Relaxed structures from a DFT study of an O vacancy holding one H in amorphous In-Ga-Zn oxide (In:Ga:Zn = 1:4:1)

They can include metastable forms and reference structures, such as a clean host or a free molecule. Learned potentials proposed many of the starting structures, and made any amorphous part.

A periodic cell (Ga48HIn12O101Zn12, charge +1), relaxed in r2SCAN:
174
Lattice="12.821 0 0 0 12.821 0 0 0 12.821" pbc="T T T"
O 6.015 4.974 0.088
O 11.755 11.184 0.111
O 10.838 1.602 0.158
Ga 4.417 1.333 0.256
In 3.622 11.206 0.429
O 6.251 1.867 0.487
O 8.746 3.793 0.537
O 0.232 7.79 0.506
Ga 12.655 1.591 0.57
O 1.452 4.9 0.635
O 10.39 8.835 0.57
In 4.545 6.376 0.715
O 2.781 7.464 0.652
O 10.677 6.163 0.85
Ga 6.895 3.58 0.898
Zn 7.637 7.401 0.885
O 1.628 10.384 1.105
O 3.585 2.898 1.154
O 7.659 9.349 1.166
O 0.579 0.129 1.418
Ga 7.376 0.557 1.357
O 3.724 0.165 1.58
Ga 11.541 7.682 1.616
Ga 9.489 5.058 1.728
Ga 1.48 8.626 1.735
Ga 9.325 9.675 1.829
Ga 12.818 11.163 1.803
Zn 10.034 2.225 1.891
O 5.896 7.516 1.874
O 12.798 2.894 1.985
O 4.475 10.18 2.092
Ga 0.553 4.671 2.23
Ga 6.105 9.347 2.203
O 8.306 1.682 2.441
O 12.413 9.27 2.436
Zn 2.225 0.784 2.497
O 8.295 6.255 2.456
O 6.518 12.366 2.604
O 6.643 3.852 2.713
O 9.426 11.274 2.708
O 4.247 5.503 2.767
O 12.476 6.241 2.785
O 10.351 3.948 2.871
Zn 3.499 3.638 2.97
Zn 6.273 5.727 3.006
O 10.985 1.04 3.109
O 10.067 8.498 3.182
O 1.832 8.047 3.493
Zn 5.157 0.597 3.646
Ga 12.465 1.968 3.559
O 1.731 4.415 3.598
O 12.158 11.429 3.64
Ga 7.79 11.555 3.682
Ga 7.554 2.645 3.813
O 6.942 9.891 3.801
Ga 3.843 10.441 3.839
O 3.628 1.878 3.912
O 1.113 0.992 4.066
In 3.351 6.795 4.129
Ga 11.381 9.644 4.066
O 2.051 10.913 4.125
Ga 10.511 12.414 4.14
In 8.767 7.147 4.31
Ga 12.238 6.712 4.525
O 4.315 8.714 4.46
Ga 10.348 4.158 4.727
O 6.606 6.639 4.667
O 4.593 11.861 4.742
O 6.432 1.615 4.776
O 10.501 6.084 4.83
O 8.777 12.589 4.832
O 12.038 3.097 4.975
O 8.629 3.486 5.033
Ga 0.724 12.204 4.997
O 12.32 8.417 5.142
In 1.402 9.312 5.286
Zn 1.071 4.274 5.402
In 6.229 8.733 5.432
O 10.505 10.445 5.538
Ga 2.918 1.541 5.584
O 11.67 0.192 5.687
O 8.268 8.405 5.847
O 2.69 5.869 5.894
O 0.077 5.957 6.16
Zn 5.791 2.506 6.346
O 5.099 4.346 6.319
Ga 6.181 5.819 6.299
O 1.894 0.19 6.362
O 2.324 3.141 6.395
O 0.417 10.915 6.37
Ga 11.537 1.925 6.503
Ga 4.975 12.05 6.54
O 4.424 1.092 6.694
O 10.473 4.256 6.656
In 8.363 0.376 6.822
O 5.156 10.017 6.78
O 7.807 5.329 6.889
O 2.469 8.428 6.871
O 6.768 11.965 6.94
O 9.791 1.837 7.002
Ga 8.768 3.482 7.037
O 5.382 7.326 6.983
Ga 11.386 11.465 7.009
In 9.74 9.095 7.081
Ga 3.462 4.515 7.16
Ga 11.274 5.78 7.203
Ga 1.542 6.82 7.297
Ga 4.182 8.6 7.531
O 7.288 2.356 7.608
O 12.69 2.57 7.723
O 9.635 11.819 7.824
O 10.023 7.008 7.867
Ga 1.317 12.289 7.965
O 11.364 9.902 8.194
Zn 1.768 2.494 8.265
O 12.332 12.597 8.277
O 2.508 5.656 8.389
Ga 8.565 5.904 8.446
O 0.404 7.773 8.498
In 6.379 10.576 8.551
O 4.56 11.952 8.571
Zn 4.317 1.133 8.701
O 3.713 3.279 8.673
O 12.095 5.269 8.748
O 8.334 9.483 8.67
O 8.776 4.127 8.948
Ga 0.186 9.538 8.948
O 1.671 10.699 8.893
O 2.25 0.74 9.155
O 4.71 9.174 9.234
Ga 12.15 3.541 9.272
Ga 7.255 3.013 9.442
Ga 9.178 11.244 9.575
O 7.764 6.916 9.746
Ga 11.564 0.51 9.769
O 5.686 1.868 9.896
O 1.093 3.436 9.899
Zn 12.197 6.798 9.905
O 7.411 11.772 9.876
O 11.086 2.252 9.968
Ga 1.984 5.034 10.044
Ga 8.908 8.334 10.091
In 3.436 11.054 10.055
O 6.145 4.451 10.166
Ga 4.534 3.39 10.371
H 2.926 7.494 10.383
O 10.254 12.376 10.568
O 8.106 2.088 10.809
O 10.648 7.619 10.825
Ga 4.2 8.233 10.842
O 12.649 9.853 10.834
O 0.938 6.249 10.926
O 9.452 9.887 10.945
O 0.07 0.262 11.04
Ga 1.852 1.052 11.014
In 6.825 0.428 11.217
O 10.777 4.694 11.189
Ga 6.7 5.898 11.243
O 3.323 4.64 11.319
O 3.514 2.045 11.482
In 9.813 2.938 11.521
O 2.245 12.012 11.631
O 5.451 7.217 11.703
O 3.946 9.863 11.672
Ga 0.439 11.4 11.741
Ga 11.061 9.484 11.799
Ga 10.081 6.166 11.915
O 5.029 12.581 12.116
O 8.265 6.473 12.185
O 1.152 2.23 12.326
Zn 10.155 12.542 12.501
Ga 2.485 3.492 12.628
Ga 1.379 6.564 12.631
O 8.253 12.669 12.779

A periodic cell (Ga48HIn12O101Zn12, charge +1), relaxed in HSE06:
174
Lattice="12.821 0 0 0 12.821 0 0 0 12.821" pbc="T T T"
O 6.007 4.993 0.112
O 11.765 11.178 0.096
O 10.834 1.611 0.154
Ga 4.416 1.331 0.259
In 3.628 11.205 0.419
O 6.238 1.888 0.509
O 8.736 3.804 0.544
O 0.249 7.775 0.518
Ga 12.649 1.595 0.568
O 1.444 4.89 0.631
O 2.79 7.452 0.644
O 10.405 8.847 0.567
In 4.554 6.396 0.732
Ga 6.889 3.595 0.911
O 10.66 6.181 0.857
Zn 7.64 7.402 0.894
O 1.643 10.381 1.119
O 3.569 2.893 1.152
O 7.671 9.348 1.179
O 0.563 0.128 1.409
Ga 7.361 0.578 1.359
O 3.696 0.157 1.551
Ga 11.551 7.685 1.611
Ga 9.483 5.063 1.731
Ga 1.487 8.625 1.734
Ga 9.338 9.67 1.83
Ga 0.004 11.158 1.789
Zn 10.03 2.228 1.899
O 5.897 7.53 1.878
O 12.776 2.892 1.982
O 4.49 10.197 2.093
Ga 0.546 4.664 2.225
Ga 6.114 9.357 2.204
O 8.297 1.697 2.443
O 12.418 9.27 2.425
Zn 2.215 0.776 2.491
O 8.299 6.264 2.464
O 6.528 12.384 2.615
O 6.647 3.868 2.723
O 9.432 11.264 2.711
O 4.24 5.525 2.786
O 12.48 6.235 2.79
O 10.338 3.955 2.875
Zn 3.491 3.638 2.966
Zn 6.271 5.739 3.018
O 10.98 1.033 3.109
O 10.08 8.498 3.179
O 1.859 8.061 3.487
Ga 12.456 1.964 3.557
O 1.716 4.382 3.587
O 12.161 11.421 3.632
Zn 5.17 0.602 3.686
Ga 7.798 11.553 3.67
Ga 7.555 2.661 3.816
O 6.937 9.9 3.803
Ga 3.857 10.444 3.841
O 3.62 1.866 3.921
O 1.097 0.981 4.055
In 3.363 6.819 4.142
Ga 11.392 9.643 4.06
O 2.071 10.911 4.147
Ga 10.516 12.408 4.135
In 8.78 7.152 4.304
Ga 12.228 6.709 4.524
O 4.335 8.719 4.463
Ga 10.342 4.156 4.73
O 6.625 6.641 4.678
O 6.436 1.64 4.784
O 10.496 6.084 4.825
O 4.605 11.854 4.76
O 8.783 12.565 4.837
O 12.019 3.084 4.972
O 8.628 3.49 5.039
Ga 0.724 12.203 4.993
O 12.344 8.417 5.117
In 1.406 9.318 5.282
Zn 1.092 4.292 5.398
In 6.244 8.731 5.428
O 10.516 10.428 5.54
Ga 2.921 1.541 5.594
O 11.663 0.183 5.683
O 8.281 8.416 5.825
O 2.681 5.872 5.883
O 0.07 5.963 6.161
O 5.097 4.355 6.333
Ga 6.185 5.821 6.302
O 1.882 0.202 6.361
Zn 5.797 2.508 6.367
O 2.327 3.144 6.4
O 0.42 10.917 6.359
Ga 11.531 1.918 6.491
Ga 4.987 12.053 6.552
O 4.423 1.089 6.702
O 10.464 4.263 6.654
In 8.38 0.365 6.815
O 5.195 10.014 6.787
O 7.795 5.322 6.91
O 2.481 8.428 6.854
O 9.786 1.834 6.989
Ga 8.767 3.48 7.043
O 5.38 7.328 6.966
Ga 11.389 11.454 7
O 6.766 11.998 6.984
In 9.73 9.098 7.078
Ga 3.462 4.514 7.165
Ga 11.269 5.779 7.205
Ga 1.548 6.826 7.292
Ga 4.194 8.605 7.517
O 7.295 2.359 7.62
O 12.676 2.554 7.72
O 9.636 11.811 7.824
O 10.014 7.009 7.854
Ga 1.305 12.296 7.959
O 11.367 9.889 8.173
Zn 1.762 2.495 8.266
O 12.323 12.589 8.274
O 2.509 5.659 8.38
Ga 8.568 5.899 8.452
O 0.413 7.771 8.497
In 6.377 10.582 8.56
O 4.545 11.934 8.575
Zn 4.312 1.121 8.711
O 3.713 3.283 8.677
O 8.331 9.481 8.661
O 12.063 5.263 8.756
Ga 0.179 9.533 8.938
O 1.658 10.7 8.878
O 8.773 4.125 8.95
O 2.243 0.739 9.152
O 4.707 9.172 9.224
Ga 12.147 3.533 9.258
Ga 7.259 3.01 9.45
Ga 9.173 11.245 9.572
Ga 11.559 0.515 9.761
O 7.78 6.913 9.753
O 5.686 1.863 9.9
O 1.085 3.45 9.881
Zn 12.209 6.788 9.912
O 7.407 11.751 9.897
O 11.087 2.254 9.975
Ga 1.992 5.032 10.037
In 3.409 11.027 10.034
Ga 8.918 8.332 10.073
O 6.15 4.438 10.194
Ga 4.533 3.379 10.37
H 2.928 7.504 10.38
O 10.251 12.378 10.558
O 8.105 2.084 10.815
O 10.643 7.611 10.825
Ga 4.208 8.239 10.839
O 12.642 9.851 10.82
O 0.958 6.248 10.925
O 9.463 9.88 10.923
O 0.073 0.256 11.018
Ga 1.856 1.035 11.015
In 6.828 0.421 11.218
O 10.752 4.692 11.215
O 3.316 4.614 11.31
Ga 6.692 5.895 11.258
O 3.511 2.028 11.483
In 9.807 2.94 11.52
O 2.238 11.994 11.611
O 5.443 7.214 11.702
O 3.95 9.875 11.656
Ga 0.426 11.402 11.717
Ga 11.059 9.487 11.791
Ga 10.066 6.171 11.923
O 5.056 12.589 12.139
O 8.254 6.471 12.19
O 1.146 2.221 12.315
Zn 10.142 12.563 12.487
Ga 2.477 3.481 12.623
Ga 1.389 6.553 12.633
O 8.24 12.685 12.786
